Relaxed structures from a DFT study of the N vacancy at the coherent twin boundary on (111) in BN (F-43m)

They can include metastable forms and reference structures, such as a clean host or a free molecule. Learned potentials proposed many of the starting structures, and made any amorphous part.

A guest at one site (B192N191, charge +1), relaxed in r2SCAN:
383
Lattice="7.6573 -4.4209 0 0 8.8419 0 0 0 33.382" pbc="T T T"
N 3.829 -2.21 1.54
N 6.381 -2.21 1.54
N 0 0 1.54
N 2.552 0 1.54
N 5.105 0 1.54
N 1.276 2.211 1.54
N 3.829 2.211 1.54
N 6.381 2.211 1.54
N 0 4.421 1.54
N 2.552 4.421 1.54
N 5.105 4.421 1.54
N 1.276 6.632 1.54
B 5.105 -2.947 2.058
B 1.276 -0.737 2.058
B 3.829 -0.737 2.058
B 6.381 -0.737 2.058
B 0 1.474 2.058
B 2.552 1.474 2.058
B 5.105 1.474 2.058
B 1.276 3.684 2.058
B 3.829 3.684 2.058
B 6.381 3.684 2.058
B 0 5.895 2.058
B 2.552 5.895 2.058
N 5.105 -2.947 3.625
N 1.276 -0.737 3.625
N 3.829 -0.737 3.625
N 6.381 -0.737 3.625
N 0 1.474 3.625
N 2.552 1.474 3.625
N 5.105 1.474 3.625
N 1.276 3.684 3.625
N 3.829 3.684 3.625
N 6.381 3.684 3.625
N 0 5.895 3.625
N 2.552 5.895 3.625
B 6.381 -3.684 4.142
B 2.552 -1.474 4.142
B 5.105 -1.474 4.142
B 1.276 0.737 4.141
B 3.829 0.737 4.141
B 6.381 0.737 4.142
B 0 2.947 4.142
B 2.552 2.947 4.141
B 5.105 2.947 4.142
B 1.276 5.158 4.142
B 3.829 5.158 4.142
B 0 7.368 4.142
N 6.381 -3.684 5.711
N 2.552 -1.474 5.711
N 5.105 -1.474 5.711
N 1.276 0.737 5.711
N 3.829 0.737 5.711
N 6.381 0.737 5.711
N 0 2.947 5.711
N 2.552 2.947 5.711
N 5.105 2.947 5.711
N 1.276 5.158 5.711
N 3.829 5.158 5.711
N 0 7.368 5.711
B 3.829 -2.21 6.226
B 6.381 -2.21 6.226
B 0 0 6.226
B 2.552 0 6.225
B 5.105 0 6.226
B 1.276 2.211 6.225
B 3.829 2.211 6.225
B 6.381 2.211 6.226
B 0 4.421 6.226
B 2.552 4.421 6.226
B 5.105 4.421 6.226
B 1.276 6.631 6.226
N 3.828 -2.21 7.797
N 6.381 -2.21 7.797
N 0 0 7.797
N 2.552 0 7.797
N 5.105 0 7.797
N 1.276 2.211 7.797
N 3.829 2.211 7.797
N 6.381 2.211 7.797
N 0 4.421 7.797
N 2.552 4.421 7.797
N 5.105 4.421 7.797
N 1.276 6.631 7.797
B 5.105 -2.947 8.315
B 1.276 -0.737 8.314
B 3.829 -0.737 8.314
B 6.381 -0.737 8.315
B 0 1.474 8.314
B 2.552 1.474 8.313
B 5.105 1.474 8.314
B 1.276 3.684 8.314
B 3.829 3.684 8.314
B 6.381 3.684 8.315
B 0 5.895 8.315
B 2.552 5.895 8.315
N 5.105 -2.947 9.902
N 1.276 -0.737 9.901
N 3.828 -0.737 9.901
N 6.38 -0.736 9.902
N 0 1.474 9.901
N 2.552 1.474 9.9
N 5.105 1.474 9.901
N 1.276 3.684 9.901
N 3.829 3.684 9.901
N 6.382 3.685 9.902
N 0 5.895 9.902
N 2.552 5.894 9.902
B 6.38 -2.21 10.417
B 0 0 10.415
B 2.552 -0.001 10.412
B 5.104 0 10.415
B 7.656 0.001 10.417
B 1.275 2.211 10.412
B 3.829 2.211 10.412
B 6.382 2.211 10.417
B 2.552 4.421 10.415
B 5.106 4.422 10.417
B 1.276 6.631 10.417
B 3.829 6.631 10.417
N 6.38 -2.209 11.991
N 0.002 0.001 11.993
N 2.552 0 11.99
N 5.102 0.001 11.993
N 7.656 0 11.991
N 1.276 2.21 11.99
N 3.828 2.21 11.99
N 6.382 2.212 11.991
N 2.552 4.418 11.993
N 5.106 4.421 11.991
N 1.277 6.63 11.991
N 3.828 6.63 11.991
B 6.382 -3.682 12.505
B 5.103 -1.474 12.505
B 7.654 -1.472 12.503
B 1.277 0.737 12.489
B 3.828 0.737 12.489
B 6.38 0.739 12.505
B 2.552 2.947 12.489
B 5.108 2.949 12.503
B 1.275 5.156 12.505
B 3.83 5.156 12.505
B 0.002 7.368 12.505
B 2.552 7.365 12.503
N 6.386 -3.681 14.08
N 5.1 -1.471 14.08
N 7.656 -1.473 14.078
N 1.286 0.743 14.091
N 3.819 0.743 14.091
N 6.376 0.74 14.08
N 2.552 2.936 14.091
N 5.106 2.948 14.078
N 1.276 5.153 14.08
N 3.828 5.153 14.08
N 0.004 7.371 14.08
N 2.552 7.367 14.078
B 2.552 1.474 14.49
B 5.105 -2.947 14.593
B 1.282 -0.739 14.593
B 3.822 -0.739 14.593
B 6.376 -0.734 14.593
B 0.001 1.48 14.593
B 5.104 1.48 14.593
B 1.271 3.68 14.593
B 3.834 3.68 14.593
B 6.385 3.687 14.593
B 0 5.895 14.593
B 2.552 5.89 14.593
N 5.105 -2.947 16.161
N 1.286 -0.722 16.161
N 3.818 -0.722 16.161
N 6.376 -0.734 16.162
N 0.017 1.475 16.161
N 5.087 1.475 16.161
N 1.284 3.668 16.161
N 3.821 3.668 16.161
N 6.386 3.687 16.162
N 0 5.895 16.161
N 2.552 5.889 16.162
B 6.372 -2.203 16.689
B 2.552 -0.086 16.715
B 0.004 0.003 16.689
B 5.1 0.003 16.689
B 7.646 0.004 16.689
B 6.39 2.218 16.689
B 1.201 2.254 16.715
B 3.903 2.254 16.715
B 2.552 4.416 16.689
B 5.116 4.425 16.689
B 1.278 6.62 16.689
B 3.826 6.62 16.689
N 6.381 -2.209 18.242
N 0.001 0.001 18.241
N 2.552 0.01 18.227
N 5.103 0.001 18.241
N 7.656 0 18.242
N 1.285 2.205 18.227
N 3.82 2.205 18.227
N 6.381 2.212 18.242
N 2.552 4.419 18.241
N 5.106 4.421 18.242
N 1.277 6.631 18.242
N 3.828 6.631 18.242
B 6.382 -3.683 18.772
B 5.103 -1.473 18.772
B 7.647 -1.468 18.773
B 1.273 0.735 18.766
B 3.832 0.735 18.766
B 6.38 0.738 18.772
B 2.552 2.951 18.766
B 5.115 2.953 18.773
B 1.276 5.156 18.772
B 3.829 5.156 18.772
B 0.001 7.369 18.772
B 2.552 7.357 18.773
N 6.381 -3.684 20.322
N 2.552 -1.472 20.32
N 5.105 -1.473 20.322
N 1.277 0.738 20.317
N 3.827 0.738 20.317
N 6.381 0.737 20.322
N 0.001 2.947 20.32
N 2.552 2.946 20.317
N 5.103 2.947 20.32
N 1.276 5.158 20.322
N 3.828 5.158 20.322
N 0 7.368 20.322
B 2.552 1.474 20.848
B 5.105 -2.947 20.852
B 1.276 -0.736 20.85
B 3.829 -0.736 20.85
B 6.38 -0.736 20.852
B 0 1.473 20.85
B 5.105 1.473 20.85
B 1.277 3.684 20.85
B 3.828 3.684 20.85
B 6.382 3.685 20.852
B 0 5.895 20.852
B 2.552 5.894 20.852
N 5.105 -2.947 22.403
N 1.276 -0.736 22.402
N 3.828 -0.736 22.402
N 6.381 -0.737 22.403
N 0 1.474 22.402
N 2.552 1.474 22.401
N 5.104 1.474 22.402
N 1.276 3.684 22.402
N 3.828 3.684 22.402
N 6.381 3.684 22.403
N 0 5.895 22.403
N 2.552 5.895 22.403
B 3.829 -2.21 22.931
B 6.381 -2.211 22.931
B 0 0 22.931
B 2.552 0 22.93
B 5.105 0 22.931
B 1.276 2.21 22.93
B 3.828 2.21 22.93
B 6.381 2.21 22.931
B 0 4.421 22.931
B 2.552 4.421 22.931
B 5.104 4.421 22.931
B 1.276 6.632 22.931
N 3.828 -2.21 24.484
N 6.381 -2.21 24.484
N 0 0 24.484
N 2.552 0 24.484
N 5.105 0 24.484
N 1.276 2.21 24.484
N 3.828 2.21 24.484
N 6.381 2.21 24.484
N 0 4.421 24.484
N 2.552 4.421 24.484
N 5.105 4.421 24.484
N 1.276 6.632 24.484
B 6.381 -3.684 25.015
B 2.552 -1.473 25.015
B 5.105 -1.474 25.015
B 1.276 0.737 25.015
B 3.828 0.737 25.015
B 6.381 0.737 25.015
B 0 2.947 25.015
B 2.552 2.947 25.015
B 5.105 2.947 25.015
B 1.276 5.158 25.015
B 3.828 5.158 25.015
B 0 7.368 25.015
N 6.381 -3.684 26.583
N 2.552 -1.473 26.583
N 5.105 -1.474 26.583
N 1.276 0.737 26.583
N 3.829 0.737 26.583
N 6.381 0.737 26.583
N 0 2.947 26.583
N 2.552 2.947 26.583
N 5.105 2.947 26.583
N 1.276 5.158 26.583
N 3.828 5.158 26.583
N 0 7.368 26.583
B 3.829 -2.21 27.112
B 6.381 -2.21 27.112
B 0 0 27.112
B 2.552 0 27.112
B 5.105 0 27.112
B 1.276 2.211 27.112
B 3.828 2.211 27.112
B 6.381 2.211 27.112
B 0 4.421 27.112
B 2.552 4.421 27.112
B 5.105 4.421 27.112
B 1.276 6.632 27.112
N 3.829 -2.21 28.669
N 6.381 -2.21 28.669
N 0 0 28.669
N 2.552 0 28.669
N 5.105 0 28.669
N 1.276 2.211 28.669
N 3.829 2.211 28.669
N 6.381 2.211 28.669
N 0 4.421 28.669
N 2.552 4.421 28.669
N 5.105 4.421 28.669
N 1.276 6.632 28.669
B 5.105 -2.947 29.192
B 1.276 -0.737 29.192
B 3.829 -0.737 29.192
B 6.381 -0.737 29.192
B 0 1.474 29.192
B 2.552 1.474 29.192
B 5.105 1.474 29.192
B 1.276 3.684 29.192
B 3.829 3.684 29.192
B 6.381 3.684 29.192
B 0 5.895 29.192
B 2.552 5.895 29.192
N 5.105 -2.947 30.752
N 1.276 -0.737 30.752
N 3.829 -0.737 30.752
N 6.381 -0.737 30.752
N 0 1.474 30.752
N 2.552 1.474 30.752
N 5.105 1.474 30.752
N 1.276 3.684 30.752
N 3.829 3.684 30.752
N 6.381 3.684 30.752
N 0 5.895 30.752
N 2.552 5.895 30.752
B 6.381 -3.684 31.274
B 2.552 -1.474 31.274
B 5.105 -1.474 31.274
B 1.276 0.737 31.274
B 3.829 0.737 31.274
B 6.381 0.737 31.274
B 0 2.947 31.274
B 2.552 2.947 31.274
B 5.105 2.947 31.274
B 1.276 5.158 31.274
B 3.829 5.158 31.274
B 0 7.368 31.274
N 6.381 -3.684 32.837
N 2.552 -1.474 32.837
N 5.105 -1.474 32.837
N 1.276 0.737 32.837
N 3.829 0.737 32.837
N 6.381 0.737 32.837
N 0 2.947 32.837
N 2.552 2.947 32.837
N 5.105 2.947 32.837
N 1.276 5.158 32.837
N 3.829 5.158 32.837
N 0 7.368 32.837
B 3.829 -2.21 33.357
B 6.381 -2.21 33.357
B 0 0 33.357
B 2.552 0 33.357
B 5.105 0 33.357
B 1.276 2.211 33.357
B 3.829 2.211 33.357
B 6.381 2.211 33.357
B 0 4.421 33.357
B 2.552 4.421 33.357
B 5.105 4.421 33.357
B 1.276 6.632 33.357

A guest at one site (B192N191, charge +1), relaxed in r2SCAN:
383
Lattice="7.6573 -4.4209 0 0 8.8419 0 0 0 33.382" pbc="T T T"
N 3.834 -2.213 1.556
N 6.392 -2.225 1.555
N 2.535 -0.001 1.555
N 5.105 0 1.555
N 1.267 2.196 1.555
N 3.824 2.208 1.556
N 6.389 2.227 1.555
N 0 4.427 1.556
N 2.553 4.421 1.555
N 5.123 4.42 1.555
N 1.269 6.648 1.555
B 5.109 -2.95 2.083
B 1.351 -0.78 2.108
B 3.838 -0.744 2.083
B 6.384 -0.725 2.083
B 2.549 1.471 2.083
B 5.094 1.47 2.083
B 0 1.561 2.109
B 6.306 3.641 2.109
B 1.274 3.696 2.083
B 3.82 3.677 2.083
B 0 5.9 2.083
B 2.564 5.891 2.083
N 5.107 -2.948 3.635
N 1.268 -0.731 3.621
N 3.829 -0.738 3.636
N 6.382 -0.736 3.636
N 0 1.463 3.621
N 2.551 1.473 3.635
N 5.104 1.474 3.636
N 1.276 3.685 3.636
N 3.829 3.683 3.636
N 6.39 3.689 3.621
N 0 5.897 3.635
N 2.554 5.895 3.636
B 6.378 -3.682 4.16
B 2.563 -1.479 4.167
B 5.107 -1.474 4.166
B 1.28 0.739 4.16
B 3.828 0.736 4.166
B 6.381 0.738 4.166
B 2.551 2.947 4.166
B 5.095 2.942 4.167
B 0 2.959 4.167
B 1.277 5.159 4.166
B 3.83 5.157 4.166
B 0 7.364 4.16
N 6.383 -3.685 5.711
N 2.551 -1.473 5.714
N 5.105 -1.474 5.716
N 1.275 0.736 5.711
N 3.829 0.737 5.716
N 6.381 0.737 5.716
N 0 2.946 5.714
N 2.553 2.947 5.716
N 5.106 2.948 5.714
N 1.277 5.158 5.716
N 3.829 5.158 5.716
N 0 7.37 5.711
B 3.83 -2.211 6.245
B 6.381 -2.211 6.244
B 0 0 6.242
B 2.553 0.001 6.244
B 5.105 0 6.246
B 1.277 2.21 6.244
B 3.828 2.21 6.245
B 6.382 2.21 6.244
B 0 4.422 6.245
B 2.553 4.421 6.246
B 5.105 4.422 6.244
B 1.276 6.631 6.244
N 3.829 -2.21 7.796
N 6.382 -2.211 7.795
N 0 0 7.794
N 2.552 0 7.795
N 5.105 0 7.796
N 1.276 2.21 7.795
N 3.829 2.211 7.796
N 6.382 2.211 7.795
N 0 4.421 7.796
N 2.553 4.421 7.796
N 5.106 4.421 7.795
N 1.276 6.632 7.795
B 5.105 -2.947 8.329
B 1.276 -0.736 8.328
B 3.829 -0.736 8.329
B 6.381 -0.737 8.329
B 0 1.473 8.328
B 2.553 1.474 8.329
B 5.105 1.474 8.329
B 1.277 3.684 8.329
B 3.829 3.684 8.329
B 6.382 3.684 8.328
B 0 5.895 8.329
B 2.553 5.895 8.329
N 5.105 -2.947 9.895
N 1.276 -0.737 9.894
N 3.829 -0.737 9.895
N 6.381 -0.737 9.895
N 0 1.474 9.894
N 2.553 1.474 9.895
N 5.105 1.474 9.895
N 1.277 3.684 9.895
N 3.829 3.684 9.895
N 6.382 3.684 9.894
N 0 5.895 9.895
N 2.553 5.895 9.895
B 3.829 -2.21 10.425
B 6.381 -2.21 10.424
B 0 0 10.424
B 2.553 0 10.424
B 5.105 0 10.425
B 1.277 2.211 10.424
B 3.829 2.211 10.424
B 6.381 2.211 10.424
B 0 4.421 10.424
B 2.553 4.421 10.425
B 5.105 4.421 10.424
B 1.276 6.632 10.424
N 3.829 -2.21 11.979
N 6.381 -2.21 11.979
N 0 0 11.979
N 2.553 0 11.979
N 5.105 0 11.979
N 1.277 2.211 11.979
N 3.829 2.211 11.979
N 6.381 2.211 11.979
N 0 4.421 11.979
N 2.553 4.421 11.979
N 5.105 4.421 11.979
N 1.277 6.632 11.979
B 6.381 -3.684 12.505
B 2.553 -1.473 12.505
B 5.105 -1.473 12.505
B 1.277 0.737 12.505
B 3.829 0.737 12.505
B 6.381 0.737 12.505
B 0 2.947 12.505
B 2.553 2.947 12.505
B 5.105 2.948 12.505
B 1.277 5.158 12.505
B 3.829 5.158 12.505
B 0 7.368 12.505
N 6.381 -3.684 14.063
N 2.553 -1.473 14.063
N 5.105 -1.473 14.063
N 1.277 0.737 14.063
N 3.829 0.737 14.063
N 6.381 0.737 14.063
N 0 2.948 14.063
N 2.553 2.948 14.063
N 5.105 2.948 14.063
N 1.277 5.158 14.063
N 3.829 5.158 14.063
N 0 7.368 14.063
B 5.105 -2.947 14.586
B 1.277 -0.737 14.586
B 3.829 -0.737 14.586
B 6.381 -0.737 14.586
B 0 1.474 14.586
B 2.553 1.474 14.586
B 5.105 1.474 14.586
B 1.277 3.684 14.586
B 3.829 3.684 14.586
B 6.381 3.684 14.586
B 0 5.895 14.586
B 2.553 5.895 14.586
N 5.105 -2.947 16.146
N 1.277 -0.737 16.146
N 3.829 -0.737 16.146
N 6.381 -0.737 16.146
N 0 1.474 16.146
N 2.553 1.474 16.146
N 5.105 1.474 16.146
N 1.277 3.684 16.146
N 3.829 3.684 16.146
N 6.381 3.684 16.146
N 0 5.895 16.146
N 2.553 5.895 16.146
B 3.829 -2.21 16.668
B 6.381 -2.21 16.668
B 0 0 16.668
B 2.553 0 16.668
B 5.105 0 16.668
B 1.277 2.211 16.668
B 3.829 2.211 16.668
B 6.381 2.211 16.668
B 0 4.421 16.668
B 2.553 4.421 16.668
B 5.105 4.421 16.668
B 1.277 6.632 16.668
N 3.829 -2.21 18.231
N 6.381 -2.21 18.231
N 0 0 18.231
N 2.553 0 18.231
N 5.105 0 18.231
N 1.277 2.211 18.231
N 3.829 2.211 18.231
N 6.381 2.211 18.231
N 0 4.421 18.231
N 2.553 4.421 18.231
N 5.105 4.421 18.231
N 1.277 6.632 18.231
B 6.381 -3.684 18.751
B 2.553 -1.473 18.751
B 5.105 -1.473 18.751
B 1.277 0.737 18.751
B 3.829 0.737 18.751
B 6.381 0.737 18.751
B 0 2.948 18.751
B 2.553 2.948 18.751
B 5.105 2.948 18.751
B 1.277 5.158 18.751
B 3.829 5.158 18.751
B 0 7.368 18.751
N 6.381 -3.684 20.316
N 2.553 -1.473 20.316
N 5.105 -1.473 20.316
N 1.277 0.737 20.316
N 3.829 0.737 20.316
N 6.381 0.737 20.316
N 0 2.948 20.316
N 2.553 2.948 20.316
N 5.105 2.948 20.316
N 1.277 5.158 20.316
N 3.829 5.158 20.316
N 0 7.368 20.316
B 5.105 -2.947 20.834
B 1.277 -0.737 20.834
B 3.829 -0.737 20.834
B 6.381 -0.737 20.834
B 0 1.474 20.834
B 2.553 1.474 20.834
B 5.105 1.474 20.834
B 1.277 3.684 20.834
B 3.829 3.684 20.834
B 6.381 3.684 20.834
B 0 5.895 20.834
B 2.553 5.895 20.834
N 5.105 -2.947 22.401
N 1.277 -0.737 22.401
N 3.829 -0.737 22.401
N 6.381 -0.737 22.401
N 0 1.474 22.401
N 2.553 1.474 22.401
N 5.105 1.474 22.401
N 1.277 3.684 22.401
N 3.829 3.684 22.401
N 6.381 3.684 22.401
N 0 5.895 22.401
N 2.553 5.895 22.401
B 3.829 -2.21 22.917
B 6.381 -2.21 22.917
B 0 0 22.917
B 2.553 0 22.917
B 5.105 0 22.917
B 1.277 2.211 22.917
B 3.829 2.211 22.917
B 6.381 2.211 22.917
B 0 4.421 22.917
B 2.553 4.421 22.917
B 5.105 4.421 22.917
B 1.277 6.632 22.917
N 3.829 -2.21 24.486
N 6.381 -2.21 24.486
N 0 0 24.486
N 2.553 0 24.486
N 5.105 0 24.486
N 1.277 2.211 24.486
N 3.829 2.211 24.486
N 6.381 2.211 24.486
N 0 4.421 24.486
N 2.553 4.421 24.486
N 5.105 4.421 24.486
N 1.277 6.632 24.486
B 6.381 -3.684 25.005
B 2.553 -1.473 25.005
B 5.105 -1.473 25.005
B 1.277 0.737 25.005
B 3.829 0.737 25.005
B 6.381 0.737 25.005
B 0 2.948 25.005
B 2.553 2.948 25.005
B 5.105 2.947 25.005
B 1.277 5.158 25.005
B 3.829 5.158 25.005
B 0 7.368 25.005
N 6.381 -3.684 26.59
N 2.553 -1.474 26.59
N 5.105 -1.473 26.59
N 1.277 0.737 26.59
N 3.829 0.737 26.59
N 6.381 0.737 26.59
N 0 2.948 26.59
N 2.553 2.948 26.59
N 5.105 2.947 26.59
N 1.277 5.158 26.59
N 3.829 5.158 26.59
N 0 7.368 26.59
B 3.829 -2.21 27.106
B 6.381 -2.21 27.105
B 0 0 27.104
B 2.553 0 27.105
B 5.105 0 27.106
B 1.277 2.211 27.105
B 3.829 2.211 27.106
B 6.381 2.21 27.105
B 0 4.421 27.106
B 2.553 4.421 27.106
B 5.105 4.421 27.105
B 1.277 6.631 27.105
N 3.83 -2.211 28.679
N 6.382 -2.21 28.679
N 0 0 28.678
N 2.553 0 28.679
N 5.105 0 28.679
N 1.277 2.211 28.679
N 3.828 2.21 28.679
N 6.381 2.211 28.679
N 0 4.422 28.679
N 2.553 4.421 28.679
N 5.105 4.421 28.679
N 1.277 6.632 28.679
B 5.106 -2.947 29.19
B 1.277 -0.737 29.187
B 3.83 -0.737 29.192
B 6.381 -0.736 29.192
B 0 1.475 29.187
B 2.552 1.474 29.19
B 5.104 1.473 29.192
B 1.277 3.685 29.192
B 3.828 3.684 29.192
B 6.381 3.684 29.187
B 0 5.895 29.19
B 2.554 5.894 29.192
N 5.108 -2.948 30.769
N 1.276 -0.737 30.766
N 3.83 -0.738 30.767
N 6.382 -0.735 30.767
N 0 1.474 30.766
N 2.551 1.473 30.769
N 5.104 1.474 30.767
N 1.276 3.686 30.767
N 3.828 3.683 30.767
N 6.382 3.684 30.766
N 0 5.897 30.769
N 2.554 5.895 30.767
B 6.382 -3.684 31.265
B 2.556 -1.475 31.279
B 5.107 -1.473 31.281
B 1.276 0.737 31.265
B 3.828 0.735 31.281
B 6.38 0.739 31.281
B 2.551 2.948 31.281
B 5.102 2.946 31.279
B 0 2.951 31.279
B 1.278 5.16 31.281
B 3.83 5.156 31.281
B 0 7.369 31.265
N 6.391 -3.69 32.867
N 2.554 -1.474 32.853
N 5.11 -1.476 32.855
N 1.267 0.731 32.867
N 3.824 0.734 32.855
N 6.382 0.742 32.855
N 0 2.949 32.853
N 2.548 2.945 32.855
N 5.104 2.947 32.853
N 1.277 5.163 32.855
N 3.834 5.155 32.855
N 0 7.38 32.867
B 0 0 33.266
B 3.834 -2.213 33.369
B 6.388 -2.208 33.369
B 2.552 -0.006 33.369
B 5.105 0 33.369
B 1.271 2.213 33.369
B 3.825 2.208 33.369
B 6.376 2.215 33.369
B 0 4.426 33.369
B 2.553 4.421 33.369
B 5.106 4.414 33.369
B 1.282 6.635 33.369
